Relaxed point defects in HfTa2C3 (Immm)

Each is one defect in a periodic cell, named by the atoms that it adds and removes. Nearby atoms may have rearranged, and its site needn't be the most stable one. Unless it was free, the lattice is the bulk crystal's, which may come from another functional.

One Ta vacancy (C27Hf9Ta17), relaxed in r2SCAN:
53
Lattice="-4.7884 -4.7916 -6.7658 4.7884 -4.7916 -6.7658 4.7884 -4.7916 6.7658" pbc="T T T"
Ta 3.224 -12.759 -8.964
C -1.596 -7.949 -9.014
C 1.596 -7.949 -9.014
Ta 0 -6.392 -9.002
Ta 1.667 -11.173 -6.766
C 0 -9.577 -6.766
C 3.135 -9.514 -6.766
Ta -1.587 -7.978 -6.766
Ta 1.587 -7.978 -6.766
C 0 -6.417 -6.766
C 3.192 -6.424 -6.766
Hf -1.584 -4.805 -6.766
Hf 1.584 -4.805 -6.766
Ta 3.224 -12.759 -4.568
Hf 3.217 -9.612 -4.54
Hf 6.36 -9.612 -4.54
C 4.788 -7.952 -4.512
C -1.596 -7.949 -4.517
C 1.596 -7.949 -4.517
Ta -3.192 -6.376 -4.509
Ta 0 -6.392 -4.529
Ta 3.192 -6.376 -4.509
C -1.597 -4.791 -4.507
C 1.597 -4.791 -4.507
C 4.788 -4.795 -4.51
Ta 0 -3.213 -4.521
C 4.788 -11.244 -4.413
C 0 -6.453 -2.352
Ta 1.597 -11.167 -2.257
C 3.192 -9.582 -2.259
C 6.385 -9.582 -2.259
C 3.19 -6.423 -2.256
C 6.387 -6.423 -2.256
Hf 4.788 -4.792 -2.253
C 0 -3.161 -2.254
Ta 1.564 -7.967 -2.198
Ta 4.788 -8.004 -2.244
Hf -1.572 -4.82 -2.226
Hf 1.572 -4.82 -2.226
Hf 0 -9.53 0
C 1.644 -7.978 0
C 7.933 -7.978 0
C 4.788 -7.949 0
Ta 3.121 -6.381 0
C 1.653 -4.723 0
Ta 0 -3.257 0
C 1.596 -1.632 0
Ta 1.564 -7.967 2.198
C 3.19 -6.423 2.256
C 6.387 -6.423 2.256
Hf 4.788 -4.792 2.253
Ta 3.192 -6.376 4.509
C 4.788 -4.795 4.51

One C vacancy (C26Hf9Ta18), relaxed in r2SCAN:
53
Lattice="-4.7884 -4.7916 -6.7658 4.7884 -4.7916 -6.7658 4.7884 -4.7916 6.7658" pbc="T T T"
Ta -1.586 -7.99 -11.235
C -1.597 -7.956 -9.007
C 1.596 -7.948 -9.026
C 3.188 -12.743 -6.766
Ta 4.704 -11.256 -6.766
Ta 1.596 -11.139 -6.766
C 3.206 -9.583 -6.766
Ta 1.596 -8.027 -6.766
Ta -1.511 -7.911 -6.766
Ta 4.704 -7.911 -6.766
C 0.004 -6.424 -6.766
C 3.188 -6.424 -6.766
Hf -4.776 -4.792 -6.766
Hf -1.608 -4.792 -6.766
Hf 1.596 -4.792 -6.766
C 4.79 -11.21 -4.524
Hf 3.202 -9.583 -4.522
Hf 6.385 -9.583 -4.497
C -1.597 -7.956 -4.524
C 4.79 -7.956 -4.524
C 1.596 -7.948 -4.506
Ta -0.01 -6.384 -4.469
Ta 3.202 -6.384 -4.469
C -1.594 -4.792 -4.504
C 1.596 -4.792 -4.477
C 4.786 -4.792 -4.504
Ta -0.01 -3.199 -4.469
Ta 4.779 -11.176 -2.296
C 3.194 -9.583 -2.262
C 6.385 -9.583 -2.289
Ta -1.586 -7.99 -2.296
Ta 4.779 -7.99 -2.296
C 6.385 -6.427 -2.26
Hf 1.596 -4.792 -2.269
Ta 1.596 -7.985 -2.229
C 0.001 -6.418 -2.241
C 3.191 -6.418 -2.241
Hf -1.587 -4.792 -2.244
Hf 4.779 -4.792 -2.244
C 0.001 -3.165 -2.241
Ta 1.596 -1.598 -2.229
C 4.792 -7.951 0
C 1.596 -7.948 0
Ta 3.277 -6.464 0
C 4.775 -4.792 0
C 1.596 -1.635 0
Ta 1.596 -7.985 2.229
C 3.191 -6.418 2.241
Hf 4.779 -4.792 2.244
Ta 1.596 -1.598 2.229
C 6.385 -6.427 2.26
Ta 3.202 -6.384 4.469
C 4.786 -4.792 4.504
